Relaxed structures from a DFT study of an adlayer of AlF on Ir(211)

They can include metastable forms and reference structures, such as a clean host or a free molecule. Learned potentials proposed many of the starting structures, and made any amorphous part.

A slab (Al8F8Ir72), relaxed in rev-vdW-DF2 with the first 36 atoms held:
88
Lattice="10.5678 0 0 -2.1136 10.3543 0 0 0 25" pbc="T T F"
Ir 9.511 0.863 6
Ir 7.397 2.589 6
Ir 5.284 4.314 6
Ir 3.17 6.04 6
Ir 1.057 7.766 6
Ir -1.057 9.492 6
Ir 3.523 0 6.788
Ir 1.409 1.726 6.788
Ir -0.705 3.451 6.788
Ir 7.75 5.177 6.788
Ir 5.636 6.903 6.788
Ir 3.523 8.629 6.788
Ir 5.988 0.863 7.575
Ir 3.875 2.589 7.575
Ir 1.761 4.314 7.575
Ir -0.352 6.04 7.575
Ir 8.102 7.766 7.575
Ir 5.988 9.492 7.575
Ir 0 0 8.363
Ir 8.454 1.726 8.363
Ir 6.341 3.451 8.363
Ir 4.227 5.177 8.363
Ir 2.114 6.903 8.363
Ir 0 8.629 8.363
Ir 2.466 0.863 9.151
Ir 0.352 2.589 9.151
Ir 8.806 4.314 9.151
Ir 6.693 6.04 9.151
Ir 4.579 7.766 9.151
Ir 2.466 9.492 9.151
Ir 7.045 0 9.938
Ir 4.932 1.726 9.938
Ir 2.818 3.451 9.938
Ir 0.705 5.177 9.938
Ir -1.409 6.903 9.938
Ir 7.045 8.629 9.938
Ir 9.502 0.851 10.695
Ir 7.388 2.579 10.688
Ir 5.277 4.308 10.69
Ir 3.166 6.032 10.69
Ir 1.049 7.755 10.688
Ir -1.067 9.48 10.695
Ir 1.391 1.704 11.487
Ir 9.84 3.434 11.492
Ir 7.73 5.163 11.504
Ir 5.628 6.893 11.522
Ir 3.513 8.607 11.504
Ir 1.396 10.329 11.492
Ir 5.994 0.866 12.236
Ir 3.888 2.598 12.242
Ir 1.768 4.329 12.242
Ir -0.35 6.046 12.236
Ir 8.094 7.771 12.278
Ir 5.996 9.485 12.278
Ir 0 0 13.118
Ir 8.471 1.73 13.105
Ir 6.355 3.445 13.111
Ir 4.229 5.179 13.104
Ir 2.105 6.915 13.111
Ir 0 8.646 13.105
Ir 2.46 0.866 13.854
Ir 0.356 2.584 13.854
Ir 8.822 4.292 13.853
Ir 6.663 5.965 13.926
Ir 4.512 7.721 13.926
Ir 2.44 9.502 13.853
Ir 4.874 1.697 14.514
Ir 2.782 3.407 14.51
Ir 0.687 5.115 14.514
Ir 6.984 0.031 14.553
Ir -1.366 6.849 14.553
Ir 7.027 8.606 14.656
Al 9.438 0.768 15.373
Al 7.281 2.43 15.395
Al 5.199 4.204 15.377
Al 3.079 5.935 15.377
Al 0.925 7.62 15.395
Al -1.135 9.401 15.373
Al 7.455 6.676 16.226
Al 5.051 8.64 16.226
F 0.248 0.304 16.509
F 8.683 1.991 16.516
F 0.214 8.906 16.516
F 6.506 3.612 16.556
F 4.358 5.337 16.567
F 2.238 7.096 16.556
F 7.234 6.256 17.811
F 4.684 8.338 17.811

A slab (Al8F8Ir72), relaxed in rev-vdW-DF2 with the first 36 atoms held:
88
Lattice="10.5678 0 0 -2.1136 10.3543 0 0 0 25" pbc="T T F"
Ir 9.511 0.863 6
Ir 7.397 2.589 6
Ir 5.284 4.314 6
Ir 3.17 6.04 6
Ir 1.057 7.766 6
Ir -1.057 9.492 6
Ir 3.523 0 6.788
Ir 1.409 1.726 6.788
Ir -0.705 3.451 6.788
Ir 7.75 5.177 6.788
Ir 5.636 6.903 6.788
Ir 3.523 8.629 6.788
Ir 5.988 0.863 7.575
Ir 3.875 2.589 7.575
Ir 1.761 4.314 7.575
Ir -0.352 6.04 7.575
Ir 8.102 7.766 7.575
Ir 5.988 9.492 7.575
Ir 0 0 8.363
Ir 8.454 1.726 8.363
Ir 6.341 3.451 8.363
Ir 4.227 5.177 8.363
Ir 2.114 6.903 8.363
Ir 0 8.629 8.363
Ir 2.466 0.863 9.151
Ir 0.352 2.589 9.151
Ir 8.806 4.314 9.151
Ir 6.693 6.04 9.151
Ir 4.579 7.766 9.151
Ir 2.466 9.492 9.151
Ir 7.045 0 9.938
Ir 4.932 1.726 9.938
Ir 2.818 3.451 9.938
Ir 0.705 5.177 9.938
Ir -1.409 6.903 9.938
Ir 7.045 8.629 9.938
Ir 9.507 0.858 10.695
Ir 7.387 2.576 10.69
Ir 5.274 4.302 10.69
Ir 3.167 6.035 10.695
Ir 1.046 7.753 10.69
Ir -1.067 9.479 10.69
Ir 1.393 1.714 11.501
Ir 9.855 3.434 11.501
Ir 7.726 5.149 11.5
Ir 5.621 6.892 11.501
Ir 3.515 8.611 11.501
Ir 1.386 10.326 11.5
Ir 5.993 0.865 12.246
Ir 3.876 2.594 12.246
Ir -0.348 6.043 12.246
Ir 8.104 7.771 12.246
Ir 1.766 4.321 12.257
Ir 5.993 9.498 12.257
Ir 0.006 0.002 13.099
Ir 8.455 1.732 13.099
Ir 6.346 3.458 13.132
Ir 4.233 5.179 13.099
Ir 2.114 6.909 13.099
Ir 0.006 8.635 13.132
Ir 2.471 0.846 13.851
Ir 0.308 2.534 13.939
Ir 8.789 4.316 13.851
Ir 6.699 6.023 13.851
Ir 4.535 7.712 13.939
Ir 2.448 9.493 13.851
Ir 4.889 1.674 14.523
Ir 9.116 6.851 14.523
Ir 7.001 -0.001 14.559
Ir 2.826 3.408 14.559
Ir 0.661 5.176 14.559
Ir 7.053 8.585 14.559
Al 9.457 0.796 15.365
Al 7.263 2.427 15.4
Al 5.153 4.151 15.4
Al 3.116 5.974 15.365
Al 0.922 7.605 15.399
Al -1.188 9.327 15.4
Al 0.96 3.333 16.209
Al 5.188 8.511 16.209
F 0.198 0.214 16.545
F 8.627 1.96 16.545
F 6.518 3.666 16.537
F 4.426 5.392 16.545
F 2.286 7.138 16.544
F 0.177 8.843 16.537
F 0.714 3.034 17.817
F 4.943 8.213 17.817

A slab (Al10F10Ir72), relaxed in rev-vdW-DF2 with the first 36 atoms held:
92
Lattice="10.5678 0 0 -2.1136 10.3543 0 0 0 25" pbc="T T F"
Ir 9.511 0.863 6
Ir 7.397 2.589 6
Ir 5.284 4.314 6
Ir 3.17 6.04 6
Ir 1.057 7.766 6
Ir -1.057 9.492 6
Ir 3.523 0 6.788
Ir 1.409 1.726 6.788
Ir -0.705 3.451 6.788
Ir 7.75 5.177 6.788
Ir 5.636 6.903 6.788
Ir 3.523 8.629 6.788
Ir 5.988 0.863 7.575
Ir 3.875 2.589 7.575
Ir 1.761 4.314 7.575
Ir -0.352 6.04 7.575
Ir 8.102 7.766 7.575
Ir 5.988 9.492 7.575
Ir 0 0 8.363
Ir 8.454 1.726 8.363
Ir 6.341 3.451 8.363
Ir 4.227 5.177 8.363
Ir 2.114 6.903 8.363
Ir 0 8.629 8.363
Ir 2.466 0.863 9.151
Ir 0.352 2.589 9.151
Ir 8.806 4.314 9.151
Ir 6.693 6.04 9.151
Ir 4.579 7.766 9.151
Ir 2.466 9.492 9.151
Ir 7.045 0 9.938
Ir 4.932 1.726 9.938
Ir 2.818 3.451 9.938
Ir 0.705 5.177 9.938
Ir -1.409 6.903 9.938
Ir 7.045 8.629 9.938
Ir 9.495 0.856 10.692
Ir 7.385 2.589 10.691
Ir 5.277 4.303 10.67
Ir 3.175 6.025 10.685
Ir 1.052 7.75 10.688
Ir -1.074 9.474 10.688
Ir 1.394 1.713 11.485
Ir 9.846 3.447 11.512
Ir 7.743 5.164 11.509
Ir 5.632 6.894 11.503
Ir 3.509 8.623 11.489
Ir 1.394 10.337 11.484
Ir 5.99 0.861 12.27
Ir 3.875 2.59 12.273
Ir 1.757 4.314 12.266
Ir -0.347 6.032 12.289
Ir 8.099 7.768 12.299
Ir 5.98 9.494 12.3
Ir 10.559 0.014 13.066
Ir 8.444 1.753 13.078
Ir 6.322 3.479 13.068
Ir 4.261 5.158 13.062
Ir 2.137 6.896 13.061
Ir 0.005 8.626 13.068
Ir 2.42 0.821 13.847
Ir 6.708 6.047 13.835
Ir 0.338 2.568 13.874
Ir 4.544 7.725 13.861
Ir 2.432 9.463 13.863
Ir 8.778 4.303 13.979
Ir 6.998 0.034 14.646
Ir 4.86 1.688 14.566
Ir 2.812 3.398 14.572
Ir 0.769 5.168 14.64
Ir -1.381 6.891 14.634
Ir 7.051 8.624 14.686
Al 9.325 0.754 15.258
Al 7.069 2.595 15.269
Al 3.35 5.737 15.296
Al 1.025 7.579 15.265
Al -1.177 9.339 15.284
Al 5.27 7.876 16.205
Al 2.787 1.315 16.261
Al 0.386 3.145 16.274
Al 2.969 9.747 16.281
Al 8.508 5.008 16.413
F -0.503 10.189 16.741
F 9.83 1.641 16.75
F 7.392 3.482 16.785
F 4.362 6.317 16.756
F 1.767 8.294 16.759
F 1.691 2.36 17.329
F -0.669 4.152 17.341
F 4.037 0.472 17.354
F 4.193 8.854 17.358
F 7.787 5.976 17.583

A slab (Al10F10Ir72), relaxed in rev-vdW-DF2 with the first 36 atoms held:
92
Lattice="10.5678 0 0 -2.1136 10.3543 0 0 0 25" pbc="T T F"
Ir 9.511 0.863 6
Ir 7.397 2.589 6
Ir 5.284 4.314 6
Ir 3.17 6.04 6
Ir 1.057 7.766 6
Ir -1.057 9.492 6
Ir 3.523 0 6.788
Ir 1.409 1.726 6.788
Ir -0.705 3.451 6.788
Ir 7.75 5.177 6.788
Ir 5.636 6.903 6.788
Ir 3.523 8.629 6.788
Ir 5.988 0.863 7.575
Ir 3.875 2.589 7.575
Ir 1.761 4.314 7.575
Ir -0.352 6.04 7.575
Ir 8.102 7.766 7.575
Ir 5.988 9.492 7.575
Ir 0 0 8.363
Ir 8.454 1.726 8.363
Ir 6.341 3.451 8.363
Ir 4.227 5.177 8.363
Ir 2.114 6.903 8.363
Ir 0 8.629 8.363
Ir 2.466 0.863 9.151
Ir 0.352 2.589 9.151
Ir 8.806 4.314 9.151
Ir 6.693 6.04 9.151
Ir 4.579 7.766 9.151
Ir 2.466 9.492 9.151
Ir 7.045 0 9.938
Ir 4.932 1.726 9.938
Ir 2.818 3.451 9.938
Ir 0.705 5.177 9.938
Ir -1.409 6.903 9.938
Ir 7.045 8.629 9.938
Ir 9.497 0.856 10.706
Ir 7.387 2.574 10.68
Ir 5.285 4.308 10.697
Ir 3.159 6.037 10.698
Ir 1.043 7.753 10.683
Ir -1.061 9.482 10.707
Ir 1.395 1.714 11.499
Ir 9.858 3.448 11.497
Ir 7.749 5.167 11.496
Ir 5.618 6.903 11.52
Ir 3.526 8.619 11.516
Ir 1.406 10.339 11.492
Ir 3.88 2.586 12.246
Ir 5.987 0.859 12.29
Ir 1.777 4.308 12.261
Ir -0.366 6.056 12.294
Ir 8.091 7.768 12.267
Ir 5.992 9.476 12.292
Ir -0.001 0.023 13.115
Ir 8.447 1.753 13.084
Ir 6.376 3.435 13.065
Ir 4.234 5.177 13.071
Ir 2.089 6.925 13.059
Ir 0.017 8.616 13.085
Ir 0.34 2.591 13.83
Ir 2.454 0.842 13.854
Ir 8.789 4.279 13.888
Ir 6.689 6.008 13.856
Ir 2.42 9.45 13.873
Ir 4.497 7.68 14.045
Ir 4.903 1.719 14.572
Ir 2.826 3.443 14.632
Ir 0.716 5.147 14.557
Ir 9.135 6.898 14.63
Ir 4.914 10.348 14.584
Ir 7.071 8.636 14.656
Al 5.292 4.09 15.233
Al 9.232 0.883 15.323
Al 2.976 6.069 15.286
Al -1.063 9.32 15.278
Al 2.687 1.404 16.285
Al -0.961 5.135 16.309
Al 7.046 6.349 16.268
Al 5.174 8.516 16.282
Al 3.095 10.32 16.253
Al 1.641 4.129 16.695
F 5.851 4.866 16.746
F -0.588 10.3 16.744
F 9.651 1.538 16.821
F 2.707 5.569 17.159
F 3.905 0.511 17.402
F 8.213 5.498 17.438
F 5.987 7.342 17.435
F 3.821 9.064 17.422
F 2.024 2.563 17.594
F 0.111 4.453 17.666

A slab (Al10F10Ir72), relaxed in rev-vdW-DF2 with the first 36 atoms held:
92
Lattice="10.5678 0 0 -2.1136 10.3543 0 0 0 25" pbc="T T F"
Ir 9.511 0.863 6
Ir 7.397 2.589 6
Ir 5.284 4.314 6
Ir 3.17 6.04 6
Ir 1.057 7.766 6
Ir -1.057 9.492 6
Ir 3.523 0 6.788
Ir 1.409 1.726 6.788
Ir -0.705 3.451 6.788
Ir 7.75 5.177 6.788
Ir 5.636 6.903 6.788
Ir 3.523 8.629 6.788
Ir 5.988 0.863 7.575
Ir 3.875 2.589 7.575
Ir 1.761 4.314 7.575
Ir -0.352 6.04 7.575
Ir 8.102 7.766 7.575
Ir 5.988 9.492 7.575
Ir 0 0 8.363
Ir 8.454 1.726 8.363
Ir 6.341 3.451 8.363
Ir 4.227 5.177 8.363
Ir 2.114 6.903 8.363
Ir 0 8.629 8.363
Ir 2.466 0.863 9.151
Ir 0.352 2.589 9.151
Ir 8.806 4.314 9.151
Ir 6.693 6.04 9.151
Ir 4.579 7.766 9.151
Ir 2.466 9.492 9.151
Ir 7.045 0 9.938
Ir 4.932 1.726 9.938
Ir 2.818 3.451 9.938
Ir 0.705 5.177 9.938
Ir -1.409 6.903 9.938
Ir 7.045 8.629 9.938
Ir 9.498 0.861 10.687
Ir 7.388 2.592 10.692
Ir 5.275 4.315 10.7
Ir 3.171 6.025 10.683
Ir 1.058 7.751 10.689
Ir -1.064 9.481 10.683
Ir 1.389 1.728 11.504
Ir 9.853 3.442 11.545
Ir 7.741 5.163 11.525
Ir 5.635 6.891 11.506
Ir 3.5 8.63 11.481
Ir 1.394 10.341 11.5
Ir 3.876 2.582 12.247
Ir 5.985 0.863 12.254
Ir 1.771 4.304 12.284
Ir -0.354 6.033 12.274
Ir 8.101 7.762 12.281
Ir 5.993 9.486 12.283
Ir 0.001 0.006 13.026
Ir 2.141 6.875 13.045
Ir 8.438 1.733 13.082
Ir 6.326 3.47 13.109
Ir 4.219 5.195 13.091
Ir 0.01 8.62 13.054
Ir 4.556 7.758 13.825
Ir 2.432 0.833 13.871
Ir 6.677 6.048 13.887
Ir 2.421 9.438 13.916
Ir 0.308 2.487 14.009
Ir 8.75 4.276 13.999
Ir 4.901 1.69 14.552
Ir 2.874 3.43 14.578
Ir 0.695 5.132 14.582
Ir -1.38 6.918 14.613
Ir 4.863 10.345 14.565
Ir 7.088 8.667 14.67
Al 1.128 7.474 15.249
Al 9.332 0.803 15.299
Al -1.13 9.361 15.271
Al 7.246 2.549 15.383
Al 5.079 4.41 15.425
Al 5.51 7.416 16.079
Al 3.038 1.001 16.266
Al 1.115 3.27 16.27
Al 9.368 5.003 16.348
Al 3.206 9.333 16.264
F 8.518 1.888 16.595
F 6.352 3.637 16.562
F 4.99 5.807 16.716
F 1.964 7.965 16.769
F -0.287 9.945 16.772
F 4.318 0.138 17.311
F 4.439 8.384 17.255
F 2.019 2.069 17.375
F -0.141 3.796 17.418
F 8.431 5.513 17.639

A slab (Al12F12Ir72), relaxed in rev-vdW-DF2 with the first 36 atoms held:
96
Lattice="10.5678 0 0 -2.1136 10.3543 0 0 0 25" pbc="T T F"
Ir 9.511 0.863 6
Ir 7.397 2.589 6
Ir 5.284 4.314 6
Ir 3.17 6.04 6
Ir 1.057 7.766 6
Ir -1.057 9.492 6
Ir 3.523 0 6.788
Ir 1.409 1.726 6.788
Ir -0.705 3.451 6.788
Ir 7.75 5.177 6.788
Ir 5.636 6.903 6.788
Ir 3.523 8.629 6.788
Ir 5.988 0.863 7.575
Ir 3.875 2.589 7.575
Ir 1.761 4.314 7.575
Ir -0.352 6.04 7.575
Ir 8.102 7.766 7.575
Ir 5.988 9.492 7.575
Ir 0 0 8.363
Ir 8.454 1.726 8.363
Ir 6.341 3.451 8.363
Ir 4.227 5.177 8.363
Ir 2.114 6.903 8.363
Ir 0 8.629 8.363
Ir 2.466 0.863 9.151
Ir 0.352 2.589 9.151
Ir 8.806 4.314 9.151
Ir 6.693 6.04 9.151
Ir 4.579 7.766 9.151
Ir 2.466 9.492 9.151
Ir 7.045 0 9.938
Ir 4.932 1.726 9.938
Ir 2.818 3.451 9.938
Ir 0.705 5.177 9.938
Ir -1.409 6.903 9.938
Ir 7.045 8.629 9.938
Ir 9.503 0.853 10.681
Ir 7.389 2.579 10.681
Ir 5.276 4.304 10.681
Ir 3.162 6.03 10.681
Ir 1.049 7.756 10.681
Ir -1.065 9.481 10.681
Ir 1.402 1.717 11.491
Ir 9.856 3.442 11.491
Ir 7.742 5.168 11.491
Ir 5.629 6.894 11.491
Ir 3.515 8.62 11.491
Ir 1.402 10.345 11.491
Ir 5.989 0.863 12.29
Ir 3.875 2.589 12.29
Ir 1.762 4.315 12.29
Ir -0.352 6.041 12.29
Ir 8.102 7.766 12.29
Ir 5.989 9.492 12.29
Ir 0.007 0.009 13.073
Ir 8.462 1.734 13.073
Ir 6.348 3.46 13.074
Ir 4.234 5.186 13.075
Ir 2.121 6.912 13.075
Ir 0.007 8.637 13.074
Ir 2.45 0.843 13.842
Ir 0.336 2.569 13.843
Ir 8.791 4.295 13.842
Ir 6.677 6.021 13.843
Ir 4.564 7.747 13.841
Ir 2.45 9.472 13.843
Ir 4.916 1.706 14.688
Ir 2.802 3.431 14.689
Ir 0.688 5.157 14.689
Ir 9.143 6.883 14.688
Ir 7.029 8.608 14.69
Ir 4.915 10.334 14.689
Al 9.395 0.72 15.255
Al 7.281 2.446 15.255
Al 5.167 4.171 15.255
Al 3.053 5.896 15.256
Al 0.94 7.623 15.255
Al -1.173 9.349 15.255
Al 2.862 1.348 16.303
Al 0.747 3.073 16.304
Al 9.203 4.801 16.303
Al 7.089 6.526 16.304
Al 4.976 8.252 16.304
Al 2.863 9.976 16.304
F 10.072 1.55 16.693
F 7.959 3.276 16.692
F 5.843 5.001 16.693
F 3.732 6.728 16.691
F 1.618 8.451 16.693
F -0.495 10.179 16.692
F 3.96 0.535 17.515
F 1.846 2.26 17.516
F -0.268 3.986 17.516
F 8.187 5.713 17.515
F 6.072 7.437 17.517
F 3.959 9.162 17.517

A slab (Al12F12Ir72), relaxed in rev-vdW-DF2 with the first 36 atoms held:
96
Lattice="10.5678 0 0 -2.1136 10.3543 0 0 0 25" pbc="T T F"
Ir 9.511 0.863 6
Ir 7.397 2.589 6
Ir 5.284 4.314 6
Ir 3.17 6.04 6
Ir 1.057 7.766 6
Ir -1.057 9.492 6
Ir 3.523 0 6.788
Ir 1.409 1.726 6.788
Ir -0.705 3.451 6.788
Ir 7.75 5.177 6.788
Ir 5.636 6.903 6.788
Ir 3.523 8.629 6.788
Ir 5.988 0.863 7.575
Ir 3.875 2.589 7.575
Ir 1.761 4.314 7.575
Ir -0.352 6.04 7.575
Ir 8.102 7.766 7.575
Ir 5.988 9.492 7.575
Ir 0 0 8.363
Ir 8.454 1.726 8.363
Ir 6.341 3.451 8.363
Ir 4.227 5.177 8.363
Ir 2.114 6.903 8.363
Ir 0 8.629 8.363
Ir 2.466 0.863 9.151
Ir 0.352 2.589 9.151
Ir 8.806 4.314 9.151
Ir 6.693 6.04 9.151
Ir 4.579 7.766 9.151
Ir 2.466 9.492 9.151
Ir 7.045 0 9.938
Ir 4.932 1.726 9.938
Ir 2.818 3.451 9.938
Ir 0.705 5.177 9.938
Ir -1.409 6.903 9.938
Ir 7.045 8.629 9.938
Ir 9.509 0.86 10.682
Ir 7.395 2.585 10.682
Ir 5.281 4.311 10.682
Ir 3.168 6.037 10.682
Ir 1.054 7.763 10.682
Ir -1.059 9.488 10.682
Ir 1.403 1.718 11.523
Ir 9.858 3.444 11.523
Ir 7.744 5.17 11.523
Ir 5.63 6.896 11.523
Ir 3.517 8.621 11.523
Ir 1.403 10.347 11.523
Ir 5.984 0.857 12.26
Ir 3.87 2.583 12.26
Ir 1.757 4.308 12.26
Ir -0.357 6.034 12.26
Ir 8.097 7.76 12.26
Ir 5.984 9.486 12.26
Ir 0.001 0.001 13.043
Ir 8.455 1.727 13.043
Ir 6.341 3.452 13.043
Ir 4.228 5.178 13.043
Ir 2.114 6.903 13.043
Ir 0.001 8.629 13.043
Ir 2.412 0.797 14.035
Ir 0.299 2.522 14.035
Ir 8.753 4.248 14.035
Ir 6.639 5.974 14.035
Ir 4.526 7.7 14.035
Ir 2.412 9.425 14.035
Ir 4.924 1.717 14.577
Ir 2.812 3.443 14.577
Ir 0.697 5.168 14.577
Ir 9.152 6.895 14.577
Ir 7.038 8.619 14.576
Ir 4.925 10.346 14.577
Al 9.386 0.709 15.298
Al 7.272 2.435 15.298
Al 5.159 4.16 15.298
Al 3.045 5.887 15.298
Al 0.932 7.612 15.298
Al -1.182 9.338 15.298
Al 3.694 0.211 16.174
Al 1.585 1.942 16.174
Al -0.533 3.662 16.174
Al 7.926 5.392 16.174
Al 5.808 7.113 16.174
Al 3.698 8.844 16.174
F 0.284 0.347 16.602
F 8.741 2.078 16.604
F 6.624 3.8 16.602
F 4.514 5.529 16.604
F 2.398 7.251 16.602
F 0.287 8.98 16.604
F 2.707 1.159 17.388
F 0.594 2.884 17.388
F 9.048 4.611 17.388
F 6.935 6.336 17.388
F 4.821 8.062 17.388
F 2.708 9.788 17.388

A slab (Al12F12Ir72), relaxed in rev-vdW-DF2 with the first 36 atoms held:
96
Lattice="10.5678 0 0 -2.1136 10.3543 0 0 0 25" pbc="T T F"
Ir 9.511 0.863 6
Ir 7.397 2.589 6
Ir 5.284 4.314 6
Ir 3.17 6.04 6
Ir 1.057 7.766 6
Ir -1.057 9.492 6
Ir 3.523 0 6.788
Ir 1.409 1.726 6.788
Ir -0.705 3.451 6.788
Ir 7.75 5.177 6.788
Ir 5.636 6.903 6.788
Ir 3.523 8.629 6.788
Ir 5.988 0.863 7.575
Ir 3.875 2.589 7.575
Ir 1.761 4.314 7.575
Ir -0.352 6.04 7.575
Ir 8.102 7.766 7.575
Ir 5.988 9.492 7.575
Ir 0 0 8.363
Ir 8.454 1.726 8.363
Ir 6.341 3.451 8.363
Ir 4.227 5.177 8.363
Ir 2.114 6.903 8.363
Ir 0 8.629 8.363
Ir 2.466 0.863 9.151
Ir 0.352 2.589 9.151
Ir 8.806 4.314 9.151
Ir 6.693 6.04 9.151
Ir 4.579 7.766 9.151
Ir 2.466 9.492 9.151
Ir 7.045 0 9.938
Ir 4.932 1.726 9.938
Ir 2.818 3.451 9.938
Ir 0.705 5.177 9.938
Ir -1.409 6.903 9.938
Ir 7.045 8.629 9.938
Ir 9.508 0.855 10.675
Ir 7.391 2.585 10.675
Ir 5.279 4.308 10.679
Ir 3.168 6.033 10.675
Ir 1.05 7.762 10.675
Ir -1.062 9.485 10.679
Ir 3.505 0.002 11.523
Ir 1.414 1.709 11.523
Ir 9.852 3.438 11.496
Ir 7.733 5.179 11.522
Ir 5.641 6.886 11.522
Ir 3.512 8.615 11.496
Ir 5.996 0.858 12.263
Ir 3.862 2.573 12.3
Ir 1.755 4.32 12.263
Ir -0.345 6.035 12.263
Ir 8.089 7.75 12.3
Ir 5.982 9.498 12.263
Ir 8.461 1.734 13.044
Ir 2.12 6.911 13.044
Ir 0.006 0.003 13.051
Ir 6.342 3.458 13.052
Ir 4.233 5.18 13.052
Ir 0.002 8.635 13.052
Ir 0.329 2.577 13.868
Ir 8.8 4.289 13.868
Ir 4.556 7.755 13.868
Ir 2.46 9.466 13.868
Ir 2.404 0.787 14.031
Ir 6.631 5.964 14.031
Ir 7.06 0.018 14.645
Ir 4.934 1.707 14.649
Ir 2.8 3.45 14.649
Ir 0.719 5.195 14.644
Ir 9.161 6.885 14.65
Ir 7.027 8.627 14.65
Al 9.434 0.749 15.245
Al 7.302 2.49 15.245
Al 3.093 5.926 15.244
Al 0.961 7.667 15.245
Al 5.186 4.194 15.296
Al -1.155 9.371 15.296
Al 0.825 2.886 16.286
Al 9.006 4.834 16.287
Al 5.051 8.063 16.287
Al 2.666 10.012 16.287
Al 3.668 2.334 16.721
Al 7.895 7.51 16.723
F 10.253 1.401 16.763
F 7.779 3.42 16.763
F 3.911 6.578 16.762
F 1.438 8.6 16.763
F 4.746 3.655 17.289
F -0.3 3.944 17.305
F -1.598 8.828 17.296
F 3.927 9.121 17.306
F 4.102 0.768 17.607
F 2.048 2.444 17.608
F 8.327 5.943 17.607
F 6.273 7.619 17.607

A slab (Al13F13Ir72), relaxed in rev-vdW-DF2 with the first 36 atoms held:
98
Lattice="10.5678 0 0 -2.1136 10.3543 0 0 0 25" pbc="T T F"
Ir 9.511 0.863 6
Ir 7.397 2.589 6
Ir 5.284 4.314 6
Ir 3.17 6.04 6
Ir 1.057 7.766 6
Ir -1.057 9.492 6
Ir 3.523 0 6.788
Ir 1.409 1.726 6.788
Ir -0.705 3.451 6.788
Ir 7.75 5.177 6.788
Ir 5.636 6.903 6.788
Ir 3.523 8.629 6.788
Ir 5.988 0.863 7.575
Ir 3.875 2.589 7.575
Ir 1.761 4.314 7.575
Ir -0.352 6.04 7.575
Ir 8.102 7.766 7.575
Ir 5.988 9.492 7.575
Ir 0 0 8.363
Ir 8.454 1.726 8.363
Ir 6.341 3.451 8.363
Ir 4.227 5.177 8.363
Ir 2.114 6.903 8.363
Ir 0 8.629 8.363
Ir 2.466 0.863 9.151
Ir 0.352 2.589 9.151
Ir 8.806 4.314 9.151
Ir 6.693 6.04 9.151
Ir 4.579 7.766 9.151
Ir 2.466 9.492 9.151
Ir 7.045 0 9.938
Ir 4.932 1.726 9.938
Ir 2.818 3.451 9.938
Ir 0.705 5.177 9.938
Ir -1.409 6.903 9.938
Ir 7.045 8.629 9.938
Ir 9.504 0.855 10.676
Ir 7.392 2.58 10.676
Ir 5.277 4.309 10.669
Ir 3.164 6.035 10.672
Ir 1.054 7.759 10.672
Ir -1.06 9.484 10.669
Ir 1.398 1.722 11.492
Ir -0.703 3.453 11.503
Ir 7.748 5.165 11.492
Ir 5.621 6.901 11.514
Ir 3.519 8.624 11.536
Ir 1.41 10.339 11.514
Ir 5.982 0.855 12.289
Ir 3.875 2.591 12.273
Ir 1.752 4.318 12.293
Ir -0.347 6.032 12.293
Ir 8.105 7.766 12.273
Ir 5.983 9.484 12.289
Ir 0.008 0.013 13.049
Ir 8.467 1.742 13.036
Ir 6.351 3.462 13.049
Ir 4.228 5.173 13.041
Ir 2.114 6.904 13.035
Ir -0.004 8.628 13.041
Ir 2.438 0.852 13.844
Ir 6.688 6.01 13.844
Ir 0.331 2.579 13.871
Ir 8.801 4.292 13.871
Ir 4.53 7.694 13.994
Ir 2.405 9.428 13.995
Ir 2.8 3.432 14.643
Ir 9.144 6.88 14.644
Ir 7.07 0.03 14.657
Ir 4.907 1.741 14.668
Ir 7.067 8.608 14.668
Ir 0.706 5.178 15.025
Al 9.415 0.724 15.21
Al 7.281 2.466 15.21
Al 5.163 4.178 15.231
Al 3.134 5.943 15.205
Al 0.968 7.708 15.204
Al -1.166 9.345 15.231
Al 2.871 1.22 16.272
Al 0.638 2.937 16.329
Al 9.091 4.665 16.328
Al 6.96 6.508 16.272
Al 5.173 8.537 16.292
Al 3.102 10.226 16.292
F 10.063 1.368 16.739
F 7.782 3.23 16.738
F 5.727 5.03 16.708
F -0.444 10.069 16.708
F 3.157 6.129 17.069
F 1.144 7.768 17.069
Al 1.354 5.968 17.28
F 1.859 2.188 17.45
F 8.112 5.71 17.449
F 3.981 0.416 17.505
F 5.951 7.434 17.505
F 3.861 9.043 17.468
F -0.502 3.702 17.551
F 1.047 5.587 18.858
